Relaxed structures: amorphous SiO2/HfO2 with an oxide layer of 75% Mg and 25% Po

Each slab has the added oxide between SiO2 below and HfO2 above. Learned potentials melted, quenched and relaxed it. DFT then relaxed only its middle, for up to 12 steps.

A slab (Hf24Mg6O106Po2Si24), relaxed in r2SCAN:
162
Lattice="10.5 0 0 0 10.5 0 0 0 29" pbc="T T F"
O 3.771 7.743 5.475
O 9.585 5.311 5.579
O 9.465 2.635 5.702
O 9.933 0.17 5.753
O 1.26 6.575 5.752
O 5.697 9.625 5.756
O 1.648 9.165 5.853
O 7.476 1.032 6.116
O 9.752 8.157 6.132
O 6.062 6.858 6.247
Si 2.315 7.725 6.172
Si 10.224 6.617 6.317
Si 5.131 8.196 6.262
Si 9.016 1.282 6.47
O 4.958 1.707 6.453
Si 9.757 3.975 6.507
Si 0.182 9.459 6.469
Si 6.038 0.501 6.579
O 5.662 4.224 6.821
O 0.708 3.971 7.224
Si 4.71 3.021 7.391
O 3.136 3.356 7.419
Si 5.891 5.716 7.421
O 8.655 4.036 7.696
O 2.402 7.455 7.782
O 4.741 8.423 7.833
O 9.818 6.382 7.888
O 0.458 9.829 8.045
O 6.136 0.165 8.139
O 9.345 1.273 8.09
Si 1.774 3.389 8.289
O 4.539 5.926 8.312
O 7.151 5.95 8.41
Si 8.667 5.42 8.529
Si 3.788 7.325 8.589
O 1.317 1.88 8.72
Si 0.189 0.711 8.879
O 5.104 2.772 8.935
Si 5.49 1.126 9.392
O 4.227 0.148 9.818
O 1.998 4.012 9.787
O 9.053 5.467 10.075
O 3.748 7.887 10.097
O 10.452 0.472 10.444
O 6.39 1.348 10.711
Si 3.656 9.411 10.705
O 2.081 9.6 11.014
Si 1.778 3.201 11.197
O 2.194 1.645 11.277
O 7.279 3.826 11.312
Mg 9.119 4.146 11.438
Si 1.2 0.364 11.483
O 0.312 3.39 11.802
Po 7.974 7.002 11.78
Si 6.592 2.524 11.877
O 9.72 8.062 12.052
O 4.387 9.35 12.132
O 5.067 2.899 12.396
O 2.652 3.897 12.416
O 7 8.776 12.461
O 9.645 5.677 12.754
O 1.561 6.49 12.942
O 0.666 0.265 12.973
O 7.503 1.929 13.093
Si 0.046 7.061 13.073
Si 5.601 9.152 13.188
Si 3.974 3.574 13.341
Mg 0.867 4.583 13.315
O 7.212 6.183 13.5
Mg 3.293 6.739 13.875
O 5.1 7.703 13.948
O 4.192 4.978 14.118
O 5.59 10.398 14.18
Si 0.761 0.405 14.592
O 10.354 7.602 14.568
O 3.757 2.656 14.666
Si 6.36 6.851 14.696
Mg 3.991 0.76 14.899
O 0.956 2.014 14.927
O 2.172 10.187 15.033
Po 7.697 1.439 15.137
O 0.712 4.575 15.316
O 9.908 10.407 15.281
O 2.582 7.29 15.586
O 9.11 2.901 15.711
O 7.045 7.852 15.712
O 6.312 2.778 15.82
O 5.881 5.741 15.776
Mg 8.844 8.73 15.767
Si 0.217 3.106 15.902
Hf 4.83 3.985 16.092
Hf 0.728 6.577 16.244
O 4.064 0.223 16.726
O 9.405 7.117 16.743
Hf 2.864 9 16.654
O 7.694 10.206 16.692
O 0.553 2.837 17.488
O 4.468 8.055 17.515
O 1.172 8.302 17.484
O 4.052 2.848 17.604
Hf 6.116 6.778 17.675
O 4.78 5.169 17.881
O 0.447 5.531 17.939
Mg 9.876 1.45 18.272
O 7.427 5.208 18.298
O 7.915 1.707 18.386
O 7.63 8.027 18.41
Hf 4.072 1.05 18.523
Hf 9.087 6.445 18.577
Hf 7.649 10.087 18.585
O 2.703 10.029 18.75
O 9.772 10.138 18.875
O 5.572 10.293 19.162
Hf 7.853 3.45 19.412
Hf 0.708 4.038 19.377
Hf 4.107 3.988 19.423
Hf 0.85 8.957 19.422
Hf 4.309 8.581 19.508
O 2.446 4.909 19.669
O 2.873 2.255 19.794
O 5.945 2.841 19.838
O 9.433 4.869 19.815
O 5.666 7.214 19.759
O 9.772 2.466 19.907
O 9.944 7.631 19.901
O 2.537 7.775 19.95
O 0.837 3.646 21.537
O 4.343 3.645 21.531
O 7.841 3.646 21.534
O 0.842 8.897 21.547
O 4.344 8.898 21.547
O 7.846 8.9 21.549
O 0.842 1.119 21.735
O 4.342 1.118 21.734
O 7.842 1.119 21.742
O 0.844 6.371 21.735
O 4.343 6.371 21.73
O 7.843 6.373 21.736
Hf 2.592 2.235 22.017
Hf 6.092 2.234 22.019
Hf 9.591 2.236 22.023
Hf 2.594 7.488 22.028
Hf 6.093 7.489 22.027
Hf 9.593 7.489 22.029
Hf 0.842 4.899 23.121
Hf 4.342 4.898 23.116
Hf 7.84 4.898 23.119
Hf 0.842 10.153 23.13
Hf 4.341 10.152 23.131
Hf 7.842 10.15 23.134
O 2.593 3.606 23.487
O 6.091 3.604 23.488
O 9.588 3.606 23.494
O 2.594 6.047 23.549
O 6.09 6.045 23.549
O 9.592 6.046 23.549
O 2.592 8.859 23.501
O 6.094 8.856 23.503
O 9.595 8.858 23.505
O 2.592 0.802 23.552
O 6.089 0.799 23.555
O 9.593 0.801 23.556

A slab (Hf24Mg6O106Po2Si24), relaxed in r2SCAN:
162
Lattice="10.5 0 0 0 10.5 0 0 0 28" pbc="T T F"
O 0.125 0.099 5.017
O 0.422 7.996 5.075
O 2.744 9.601 5.224
O 8.546 9.056 5.321
O 8.246 1.367 5.442
Si 1.164 9.407 5.483
O 7.656 3.997 5.626
O 8.871 6.288 5.584
Si 9.131 0.048 5.724
Si 9.46 7.758 5.805
O 4.395 0.877 6.174
O 6.388 6.367 6.161
O 4.925 8.612 6.239
Si 7.792 2.586 6.431
Si 7.702 5.45 6.36
Si 3.871 9.848 6.409
O 3.899 6.18 6.881
Si 5.206 7.167 6.922
O 3.931 3.467 6.985
O 6.352 2.299 7.085
O 1.158 9.436 7.095
Si 4.771 2.083 7.217
O 9.624 7.905 7.44
O 9.299 10.493 7.353
O 8.867 2.793 7.642
Si 3.706 4.853 7.817
Si 10.282 9.322 7.901
O 7.91 5.144 7.966
O 3.472 9.816 7.997
O 2.251 5.004 8.516
O 5.641 7.363 8.487
O 4.45 1.598 8.73
Si 8.786 3.986 8.753
O 10.199 4.707 8.997
O 4.778 4.966 9.05
Si 4.067 0.137 9.309
O 10.383 9.307 9.497
Si 1.105 5.055 9.634
Si 5.201 6.407 9.711
O 5.513 10.024 9.835
O 8.175 3.382 10.098
O 1.238 6.526 10.314
O 3.893 7.059 10.441
O 3.054 0.435 10.501
O 10.428 1.229 10.486
O 8.159 10.169 10.631
Si 9.796 10.303 10.642
O 6.408 6.228 10.745
Mg 1.676 1.769 10.895
O 1.317 3.962 10.854
Si 6.6 10.49 10.936
O 6.429 1.613 11.178
Si 2.515 6.918 11.25
Si 7.574 2.776 11.475
O 2.202 8.317 11.999
O 10.311 9.605 12.108
O 6.957 4.081 12.202
Si 6.756 5.691 12.235
O 2.625 5.697 12.331
O 6.213 9.632 12.288
O 2.823 2.914 12.369
Si 1.846 4.256 12.437
O 8.588 2.017 12.461
O 1.897 0.459 12.836
O 8.057 6.495 12.777
Si 1.31 9.438 12.763
Po 3.738 1.266 13.201
O 5.452 5.968 13.156
O 0.796 4.246 13.592
Si 5.779 9.602 13.848
Po 9.33 7.55 14.059
O 4.189 9.424 14.122
Hf 8.764 1.025 14.154
O 1.225 8.869 14.293
O 6.293 0.569 14.362
O 5.323 3.749 14.561
Si 5.09 5.34 14.621
O 6.555 8.381 14.597
O 0.031 1.458 14.735
Mg 2.936 7.831 14.821
O 8.984 9.569 14.976
O 3.66 1.844 15.081
O 3.718 6.031 15.133
O 7.988 2.318 15.347
Mg 0.318 3.405 15.266
O 9.283 6.226 15.434
O 6.244 5.976 15.637
Hf 5.895 2.192 15.667
Mg 0.503 10.231 15.736
Si 6.349 7.543 15.964
O 1.583 3.571 16.752
O 2.558 7.893 16.804
O 5.16 8.069 16.941
O 2.023 0.481 17.017
O 6.685 3.418 17.026
O 7.625 7.701 16.958
O 10.338 8.4 17.021
O 4.712 0.848 17.112
O 9.563 4.03 17.101
O 7.301 0.611 17.155
O 9.845 0.683 17.227
Mg 3.343 5.907 17.205
O 4.216 4.073 17.253
Mg 8.625 5.83 17.326
Hf 3.104 2.395 17.389
Hf 8.628 9.483 17.529
Hf 8.442 2.359 17.575
Hf 3.366 9.507 17.563
O 1.761 5.832 18.368
Hf 0.587 4.161 18.529
O 7.048 5.749 18.584
Hf 0.773 7.604 18.598
Hf 5.713 4.134 18.672
Hf 0.707 0.64 18.769
Hf 5.991 0.659 18.768
Hf 6.09 7.501 18.815
O 1.83 2.376 18.948
O 7.118 9.316 18.935
O 9.845 6.032 19.005
O 1.895 9.366 18.962
O 4.51 2.351 19.141
O 7.12 2.353 19.134
O 9.818 2.391 19.149
O 4.571 6.043 19.06
O 4.582 9.437 19.148
O 9.782 9.484 19.212
O 0.441 0.667 20.814
O 5.689 0.666 20.803
O 0.44 4.169 20.816
O 5.689 4.173 20.808
O 0.441 7.664 20.815
O 5.688 7.665 20.805
O 3.162 0.666 21.001
O 8.414 0.667 21.005
O 3.159 4.169 20.995
O 8.415 4.168 21.005
O 3.159 7.663 21.001
O 8.413 7.667 21.007
Hf 4.278 2.418 21.283
Hf 9.531 2.417 21.295
Hf 4.279 5.917 21.287
Hf 9.531 5.919 21.299
Hf 4.277 9.415 21.285
Hf 9.529 9.417 21.297
Hf 1.696 0.665 22.396
Hf 6.939 0.666 22.389
Hf 1.697 4.166 22.396
Hf 6.943 4.167 22.392
Hf 1.694 7.664 22.399
Hf 6.939 7.666 22.393
O 0.401 2.417 22.77
O 2.844 2.419 22.812
O 5.646 2.418 22.757
O 8.088 2.417 22.816
O 0.398 5.922 22.775
O 2.843 5.912 22.819
O 5.645 5.926 22.766
O 8.087 5.915 22.82
O 0.402 9.418 22.768
O 2.844 9.414 22.818
O 5.646 9.418 22.758
O 8.088 9.417 22.821

A slab (Hf24Mg6O106Po2Si24), relaxed in r2SCAN:
162
Lattice="10.5 0 0 0 10.5 0 0 0 28" pbc="T T F"
O 7.008 1.477 5.062
O 7.602 4.289 5.095
O 7.91 9.407 5.148
O 3.692 1.853 5.263
O 8.846 6.849 5.321
O 3.615 4.779 5.363
O 2.352 7.379 5.438
O 5.194 10.15 5.466
O 0.074 8.82 5.671
Si 6.789 10.482 5.707
Si 7.038 2.917 5.832
O 2.514 9.981 5.764
Si 9.007 8.393 5.873
Si 3.836 0.393 6.016
Si 3.943 3.288 6.017
Si 7.943 5.652 5.968
Si 2.973 6.073 6.185
Si 1.629 8.667 6.159
O 6.534 6.389 6.28
O 5.534 3.272 6.373
O 1.665 5.462 6.937
O 8.116 2.613 6.998
O 2.869 3.189 7.247
O 4.109 6.675 7.191
O 8.678 5.124 7.332
O 6.96 10.434 7.327
O 8.649 8.45 7.472
O 3.984 0.674 7.622
O 0.127 3.354 7.55
Si 5.672 6.67 7.611
Si 1.584 4.051 7.715
Si 9.042 3.619 7.846
O 1.655 8.47 7.785
Si 7.398 9.168 8.248
O 6.181 8.06 8.307
O 5.913 5.393 8.579
O 10.374 10.169 8.758
Si 3.783 0.248 9.208
Si 1.098 9.152 9.155
O 1.883 4.475 9.28
O 8.823 3.651 9.426
O 2.405 10.004 9.574
O 4.948 9.797 9.829
O 7.48 9.367 9.854
Po 9.544 1.116 9.964
O 3.579 1.623 10.04
O 0.866 1.919 10.102
Si 5.718 5.578 10.206
O 0.661 8.32 10.445
O 4.266 4.993 10.547
O 5.763 7.171 10.581
Si 6.026 8.799 10.56
Si 2.666 4.733 10.704
O 6.914 4.771 10.928
Si 2.267 1.874 10.995
Si 8.379 4.057 10.993
Mg 0.209 6.662 11.381
O 8.273 2.503 11.516
O 2.045 5.969 11.509
O 2.5 3.369 11.576
O 9.611 0.094 11.695
O 9.463 5.057 11.666
O 6.163 9.095 12.129
O 2.093 0.899 12.252
Mg 0.947 9.674 12.395
O 3.588 8.707 12.863
O 10.384 2.711 12.952
Mg 2.651 7.062 13.071
O 0.604 7.707 13.112
Si 4.999 9.321 13.277
O 5.035 0.449 13.352
Po 9.064 1.336 13.395
Mg 9.857 4.506 13.692
O 0.261 0.341 13.921
O 8.621 7.009 13.938
Hf 1.572 2.044 14.122
O 1.462 4.11 14.182
O 5.764 2.857 14.31
O 8.226 3.709 14.416
Si 10.082 7.466 14.403
Si 4.96 1.476 14.58
O 5.594 8.71 14.694
O 2.933 6.223 14.799
O 3.413 1.806 14.907
Mg 6.953 7.134 14.892
Si 6.794 3.838 15.134
Si 1.742 5.288 15.237
O 0.192 6.052 15.16
O 6.131 5.339 15.274
O 10.168 8.729 15.363
O 0.444 2.159 15.703
O 5.713 0.789 15.883
O 6.792 3.34 16.711
O 1.678 4.862 16.811
O 6.402 7.437 16.788
Hf 5.233 9.208 16.785
O 8.875 0.397 17.121
Hf 5.082 5.816 17.136
O 4.175 3.913 17.215
O 8.932 7.254 17.196
O 3.95 7.587 17.21
Hf 9.973 9.163 17.291
O 3.983 0.303 17.444
O 9.432 3.942 17.368
Hf 10.214 1.909 17.48
Hf 5.128 2.121 17.503
Hf 10.347 5.792 17.69
O 0.922 7.689 17.701
O 0.87 0.028 17.813
O 6.455 9.354 18.329
O 1.379 2.399 18.527
O 6.508 5.541 18.491
Hf 7.799 3.803 18.637
Hf 2.555 4.028 18.632
Hf 7.565 7.468 18.623
Hf 2.553 7.353 18.741
Hf 2.528 0.543 18.766
O 6.505 2.099 18.835
Mg 7.712 0.401 18.853
O 1.245 5.57 19.124
O 3.831 5.723 19.051
O 8.959 9.015 19.139
O 3.776 2.233 19.163
O 9.022 2.182 19.202
O 8.938 5.685 19.205
O 3.251 9.166 19.263
O 2.529 0.424 20.836
O 7.779 0.406 20.835
O 2.53 3.918 20.829
O 7.779 3.907 20.83
O 2.529 7.426 20.833
O 7.779 7.41 20.834
O 5.059 0.415 21.029
O 10.308 0.417 21.031
O 5.058 3.915 21.025
O 10.308 3.914 21.031
O 5.058 7.418 21.027
O 10.306 7.419 21.033
Hf 3.943 2.165 21.314
Hf 9.194 2.164 21.317
Hf 3.946 5.666 21.311
Hf 9.196 5.664 21.316
Hf 3.942 9.167 21.318
Hf 9.192 9.166 21.32
Hf 1.279 0.419 22.423
Hf 6.528 0.41 22.42
Hf 1.284 3.917 22.418
Hf 6.531 3.909 22.415
Hf 1.281 7.42 22.42
Hf 6.529 7.41 22.418
O 0.133 2.169 22.847
O 2.577 2.173 22.791
O 5.382 2.163 22.842
O 7.823 2.158 22.788
O 0.139 5.669 22.842
O 2.579 5.67 22.784
O 5.386 5.663 22.839
O 7.828 5.654 22.788
O 0.132 9.172 22.849
O 2.574 9.171 22.793
O 5.381 9.163 22.846
O 7.823 9.155 22.794

A slab (Hf24Mg6O106Po2Si24), relaxed in r2SCAN:
162
Lattice="10.5 0 0 0 10.5 0 0 0 29" pbc="T T F"
O 0.666 5.363 5.435
O 9.705 2.914 5.517
O 2.442 7.147 5.804
O 10.183 0.298 5.944
O 4.953 0.424 5.875
O 7.594 1.298 5.955
O 0.193 8.203 6.041
O 2.316 9.972 6.042
Si 9.18 1.547 6.293
Si 10.303 4.247 6.25
O 4.221 5.457 6.283
Si 0.956 6.766 6.258
O 5.508 2.968 6.411
O 6.653 5.391 6.548
O 4.506 8.368 6.503
Si 0.749 9.684 6.507
Si 6.073 1.426 6.557
Si 3.874 9.891 6.578
O 9.153 5.271 6.709
Si 3.725 6.947 6.74
Si 5.353 4.503 6.928
O 0.578 3.699 7.572
Si 7.882 5.614 7.554
O 9.308 1.839 7.892
O 0.909 6.389 7.857
O 6.154 0.969 8.123
O 0.769 9.697 8.14
O 3.804 10.355 8.142
O 7.91 7.113 8.204
O 3.369 6.848 8.337
O 5.13 4.514 8.549
Si 10.492 2.656 8.667
O 7.689 4.542 8.775
O 1.204 1.643 9.045
Si 2.011 6.292 9.043
Si 4.909 0.551 9.092
Si 0.828 0.097 9.469
O 5.603 8.082 9.514
Si 7.109 7.494 9.56
Si 6.366 4.654 9.658
O 2.19 4.832 9.733
O 4.289 1.872 9.818
O 9.894 3.268 10.062
O 9.837 10.487 10.142
O 1.374 7.198 10.245
O 8.111 8.466 10.346
O 6.707 6.081 10.385
O 5.565 10.326 10.406
O 1.92 10.098 10.497
O 6.291 3.423 10.668
Si 5.308 8.806 10.981
Si 4.913 2.665 11.091
Si 2.422 4.436 11.297
O 3.899 3.873 11.47
O 3.793 8.687 11.48
Po 8.532 0.189 11.617
Si 10.233 3.105 11.65
O 1.361 3.289 11.771
Si 1.184 7.006 11.852
Si 2.494 9.561 11.906
Mg 8.274 7.549 11.987
O 9.885 1.622 12.223
O 2.159 5.747 12.232
O 6.232 8.269 12.184
O 5.321 1.748 12.344
O 10.156 6.603 12.295
O 1.51 8.418 12.548
O 9.521 4.145 12.636
O 2.736 0.289 12.873
O 8.998 9.163 12.899
O 7.87 6.161 13.253
Si 9.359 5.575 13.408
Si 5.234 2.303 13.903
Mg 6.317 7.205 13.882
O 3.662 2.801 14.005
O 6.155 3.615 13.986
Po 1.945 1.825 14.133
O 8.535 0.475 14.592
Si 8.573 9.39 14.584
O 5.649 1.133 14.924
O 9.86 5.664 14.907
O 7.147 8.662 14.921
O 9.701 8.62 15.417
O 2.554 0.584 15.547
O 6.024 6.348 15.616
Hf 6.637 4.373 15.786
Mg 7.444 1.278 15.943
O 1.7 3.136 15.949
Mg 4.55 0.082 16.142
O 8.151 3.142 16.102
O 1.538 7.085 16.281
O 4.225 8.626 16.352
O 5.113 3.336 16.454
Hf 9.952 6.994 16.56
Mg 1.893 5.077 16.759
Hf 6.123 8.031 16.826
Hf 2.224 8.754 17.225
Hf 1.926 1.679 17.326
O 6.59 10.142 17.277
O 0.792 10.351 17.538
O 7.998 7.043 17.573
O 0.003 5.203 17.695
O 3.419 0.161 17.787
Mg 9.271 3.322 17.753
O 6.813 4.571 17.925
O 3.555 5.266 17.914
Hf 4.877 3.664 18.338
O 0.117 7.806 18.329
O 0.395 2.308 18.422
O 8.501 1.571 18.456
O 3.154 2.583 18.626
O 5.561 7.292 18.65
O 2.769 7.996 18.866
Hf 7.042 0.389 19.126
Hf 10.382 0.533 19.215
O 5.61 1.927 19.157
Hf 7.099 6.019 19.177
Hf 0.142 6.213 19.482
Hf 3.704 6.425 19.52
Hf 3.795 0.847 19.612
O 5.314 5.017 19.913
O 8.883 5.276 19.863
O 1.893 5.465 19.945
O 8.759 9.947 19.858
O 5.289 10.011 19.918
O 1.827 0.212 19.951
O 0.096 3.114 21.512
O 3.598 3.112 21.508
O 7.097 3.116 21.507
O 0.104 8.365 21.494
O 3.598 8.363 21.505
O 7.098 8.365 21.498
O 0.102 0.395 21.691
O 3.603 0.391 21.704
O 7.1 0.393 21.698
O 0.104 5.64 21.697
O 3.601 5.639 21.698
O 7.101 5.643 21.695
Hf 1.852 4.524 21.991
Hf 5.351 4.526 21.987
Hf 8.85 4.528 21.992
Hf 1.85 9.777 21.983
Hf 5.351 9.777 21.988
Hf 8.851 9.78 21.977
Hf 0.1 1.859 23.092
Hf 3.602 1.863 23.093
Hf 7.101 1.864 23.091
Hf 0.104 7.117 23.081
Hf 3.602 7.11 23.088
Hf 7.102 7.115 23.083
O 8.852 8.411 23.448
O 1.847 0.714 23.512
O 5.354 0.714 23.519
O 8.853 0.716 23.509
O 1.85 3.156 23.467
O 5.349 3.157 23.462
O 8.844 3.16 23.469
O 1.853 5.966 23.513
O 5.352 5.964 23.511
O 8.853 5.971 23.511
O 1.845 8.408 23.458
O 5.354 8.405 23.46

A slab (Hf24Mg6O106Po2Si24), relaxed in r2SCAN:
162
Lattice="10.5 0 0 0 10.5 0 0 0 29" pbc="T T F"
O 9.567 7.525 5.395
O 6.724 8.22 5.373
O 1.742 6.793 5.851
O 4.538 7.1 5.894
Si 8.147 7.855 6.163
Si 5.357 8.448 6.312
Si 0.199 6.823 6.373
O 7.968 3.675 6.543
O 10.166 5.298 6.623
Si 3.17 6.574 6.623
O 4.016 9.436 6.654
O 6.979 1.038 6.836
O 5.403 3.307 6.824
O 3.407 5.007 6.875
O 8.493 9.266 6.945
O 7.877 6.436 7.008
Si 6.842 2.643 7.171
Si 8.683 5.002 7.229
O 6.141 8.973 7.669
Si 7.304 10.127 7.657
Si 4.506 4.257 7.79
O 0.11 7.643 7.775
O 3.148 7.397 8.027
Si 3.329 9.028 8.102
O 1.824 9.548 8.352
O 5.345 5.358 8.704
O 6.963 2.756 8.781
O 3.683 3.305 8.801
O 8.854 4.557 8.802
Si 0.592 8.653 8.939
O 7.638 0.006 9.183
O 9.391 1.949 9.429
O 4.172 9.455 9.418
O 10.077 9.801 9.422
Si 8.334 3.229 9.562
Si 9.02 0.435 9.889
O 0.914 7.765 10.245
Si 5.257 5.653 10.325
Si 3.506 3.305 10.424
O 4.188 6.879 10.419
Si 4.302 8.463 10.719
O 2.156 4.174 10.778
O 8.06 3.64 11.018
O 4.745 4.263 11.001
O 3.513 1.881 11.164
O 6.466 6.213 11.301
O 8.725 0.406 11.487
O 5.707 8.729 11.515
O 2.915 8.73 11.567
Si 1.476 7.871 11.758
Mg 2.052 0.104 12.231
Si 1.686 4.719 12.218
O 1.536 6.339 12.295
Si 6.304 7.441 12.419
Mg 4.789 1.352 12.515
O 6.616 1.785 12.652
Mg 7.43 3.73 12.685
O 0.322 3.966 12.676
O 0.762 8.919 12.737
Si 8.054 1.076 12.804
O 0.649 1.176 12.958
O 8.893 2.423 13.321
O 2.766 4.218 13.321
O 3.566 0.154 13.386
Si 0.014 2.558 13.422
O 5.024 7.176 13.399
O 7.606 7.638 13.358
O 8.217 0.013 14.001
O 7.415 5 14.1
Mg 10.1 9.792 14.093
O 4.841 4.601 14.711
Si 3.209 4.679 14.804
Si 3.763 0.193 14.99
O 0.377 2.693 15.027
O 2.651 6.205 15.079
O 5.226 0.761 15.205
Si 6.362 4.66 15.249
Hf 8.074 7.075 15.278
Po 4.631 7.454 15.424
Mg 6.976 0.087 15.496
O 9.772 8.256 15.466
O 2.533 1.056 15.602
O 3.407 9.193 15.669
O 9.605 5.676 15.783
Mg 0.85 6.685 15.773
O 6.44 8.651 15.798
O 10.49 0.225 15.868
Si 1.029 1.469 15.955
O 2.711 3.774 15.991
O 6.453 6.053 16.131
O 6.786 3.429 16.201
Po 9.714 4.016 17.072
O 1.131 2.259 17.398
O 1.222 7.758 17.369
Hf 9.962 9.026 17.412
O 8.139 7.742 17.478
O 7.925 10.407 17.493
O 0.906 5.02 17.703
O 4.576 7.795 17.708
O 4.46 5.094 17.799
O 4.5 2.607 17.851
O 4.625 10.267 17.864
Hf 2.807 3.744 17.998
O 8.093 4.861 18.031
Hf 6.351 8.975 18.027
O 1.108 10.169 18.029
Hf 6.12 3.869 18.095
Hf 2.864 9.092 18.087
O 9.602 2.336 18.906
O 9.909 7.749 19.17
Hf 8.107 1.027 19.283
Hf 0.893 1.228 19.27
Hf 4.536 1.18 19.276
O 6.517 2.301 19.251
Hf 4.541 6.449 19.302
Hf 1.014 6.472 19.27
Hf 8.226 6.495 19.271
O 6.402 7.567 19.438
O 2.641 2.314 19.466
O 2.777 7.639 19.481
O 2.749 5.103 19.675
O 6.21 5.098 19.749
O 6.369 10.277 19.721
O 9.869 5.294 19.826
O 2.911 10.329 19.753
O 9.751 10.395 19.759
O 1.054 1.031 21.404
O 4.565 1.033 21.401
O 8.059 1.038 21.401
O 1.062 6.281 21.396
O 4.557 6.283 21.399
O 8.058 6.286 21.396
O 1.06 3.752 21.592
O 4.558 3.754 21.589
O 8.059 3.759 21.596
O 1.057 9.004 21.593
O 4.558 9.005 21.598
O 8.057 9.009 21.592
Hf 2.809 4.87 21.879
Hf 6.308 4.872 21.879
Hf 9.81 4.87 21.879
Hf 2.808 10.118 21.884
Hf 6.308 10.124 21.886
Hf 9.807 10.124 21.885
Hf 1.058 2.285 22.987
Hf 4.559 2.286 22.983
Hf 8.058 2.286 22.988
Hf 1.057 7.531 22.982
Hf 4.557 7.533 22.985
Hf 8.057 7.536 22.981
O 2.81 0.989 23.354
O 6.312 0.991 23.361
O 9.806 0.99 23.362
O 2.809 3.431 23.409
O 6.306 3.434 23.408
O 9.809 3.433 23.411
O 2.808 6.237 23.354
O 6.307 6.24 23.353
O 9.81 6.24 23.35
O 2.805 8.68 23.413
O 6.308 8.682 23.411
O 9.806 8.681 23.409

A slab (Hf24Mg6O106Po2Si24), relaxed in r2SCAN:
162
Lattice="10.5 0 0 0 10.5 0 0 0 29" pbc="T T F"
O 8.241 4.316 5.453
O 5.349 4.508 5.585
O 0.232 5.026 5.572
O 10.277 2.437 5.974
O 2.716 5.594 5.986
O 0.695 7.567 6.042
Si 9.689 3.949 6.158
O 0.072 10.287 6.221
Si 6.854 4.629 6.267
O 8.18 1.117 6.415
Si 1.188 6.043 6.39
O 2.595 9.152 6.401
Si 3.985 4.705 6.511
O 5.634 1.477 6.634
O 3.477 3.138 6.749
Si 0.996 9.025 6.709
Si 9.772 1.103 6.772
O 6.851 6.189 6.777
O 5.046 8.304 7.214
Si 7.044 1.832 7.329
Si 4.295 1.884 7.447
O 6.988 3.467 7.419
Si 3.743 9.258 7.55
Si 5.669 6.847 7.717
O 3.729 0.395 7.764
O 9.613 4.097 7.785
O 4.532 5.652 7.761
O 0.929 5.877 8.001
O 0.747 9.041 8.32
O 9.845 1.242 8.424
O 7.288 1.22 8.825
O 4.702 2.615 8.831
Si 10.188 5.199 8.824
O 3.22 8.6 8.944
O 8.946 6.193 9.108
O 6.398 7.083 9.142
Si 8.713 0.964 9.543
Si 1.722 8.948 9.617
Si 7.568 6.291 9.95
O 0.432 4.794 10.229
O 7.076 4.761 10.244
O 8.498 9.995 10.22
Si 4.112 2.657 10.331
O 1.702 10.461 10.3
O 2.69 3.418 10.359
O 9.031 2.07 10.678
O 1.305 7.93 10.766
O 3.912 1.184 11.04
Si 1.843 4.652 11.062
O 5.208 3.288 11.329
O 2.98 5.85 11.278
O 7.909 6.963 11.355
Si 2.503 0.462 11.61
Si 6.496 4.229 11.647
Si 7.892 9.712 11.729
O 6.493 8.969 12.012
Si 8.476 2.034 12.198
O 7.475 0.737 12.274
Mg 5.135 10.335 12.344
Po 10.002 7.146 12.371
Mg 2.513 7.878 12.422
O 3.201 9.737 12.399
O 7.611 3.373 12.464
O 9.216 9.133 12.508
O 1.724 1.533 12.55
O 1.547 4.415 12.648
O 5.871 5.396 12.569
Mg 6.795 7.126 13.055
O 9.679 1.758 13.2
Po 3.716 4.943 13.166
O 0.863 7.998 13.514
O 3.698 6.864 13.706
Si 0.683 1.708 13.848
O 8.727 6.911 13.952
O 5.176 0.153 14.204
Mg 10.04 9.474 14.404
O 0.927 0.332 14.684
O 7.767 9.572 14.947
O 0.665 2.791 15.029
O 6.306 7.018 14.964
Mg 3.198 0.162 15.163
Si 6.33 10.277 15.269
O 3.862 4.889 15.396
O 3.282 2.139 15.464
O 2.938 8.699 15.535
Hf 4.394 7.236 15.745
Hf 8.187 7.535 15.854
O 10.184 8.405 16.037
O 5.511 9.091 16.137
Si 3.415 3.533 16.219
O 6.448 1.016 16.316
Hf 0.721 1.864 16.868
Hf 1.465 8.556 16.958
O 2.094 3.863 17.132
O 8.848 6.181 17.115
O 1.91 0.084 17.206
O 9.749 0.599 17.344
O 3.013 7.002 17.375
O 4.449 3.329 17.504
O 5.596 6.96 17.483
O 10.068 3.353 17.645
Mg 0.54 5.052 17.817
O 7.9 8.591 17.84
O 4.452 0.012 18.032
Hf 5.779 1.793 18.019
Hf 5.924 9.13 18.082
O 0.639 7.01 18.255
O 7.074 3.123 18.512
O 6.888 0.248 18.933
O 1.829 1.991 18.912
Si 5.622 6.511 19.043
Hf 8.97 6.995 18.964
Hf 8.87 10.433 18.962
Hf 2.841 0.263 19.117
Hf 3.098 3.533 19.149
Hf 8.832 3.442 19.183
O 2.125 8.904 19.154
Hf 2.486 6.898 19.308
O 7.123 6.146 19.357
O 1.848 5.026 19.479
O 4.483 5.449 19.558
O 5.01 8.069 19.566
O 4.403 1.878 19.695
O 9.705 5.211 19.667
O 9.73 8.781 19.704
O 9.572 1.68 19.76
O 3.307 3.484 21.333
O 8.557 3.478 21.334
O 3.306 6.979 21.333
O 8.556 6.981 21.333
O 3.305 10.478 21.332
O 8.555 10.48 21.334
O 0.587 3.479 21.529
O 5.835 3.479 21.531
O 0.584 6.975 21.53
O 5.835 6.981 21.529
O 0.582 10.478 21.53
O 5.836 10.48 21.53
Hf 4.723 1.729 21.814
Hf 9.971 1.729 21.816
Hf 4.721 5.23 21.817
Hf 9.971 5.226 21.817
Hf 4.721 8.73 21.815
Hf 9.97 8.726 21.816
Hf 2.059 3.478 22.92
Hf 7.309 3.479 22.92
Hf 2.058 6.976 22.92
Hf 7.307 6.979 22.919
Hf 2.057 10.477 22.917
Hf 7.309 10.479 22.921
O 0.914 1.729 23.343
O 3.355 1.73 23.285
O 6.163 1.728 23.345
O 8.606 1.732 23.291
O 0.912 5.227 23.346
O 3.355 5.232 23.292
O 6.162 5.23 23.344
O 8.603 5.23 23.288
O 0.914 8.727 23.34
O 3.356 8.729 23.29
O 6.164 8.731 23.343
O 8.606 8.729 23.292
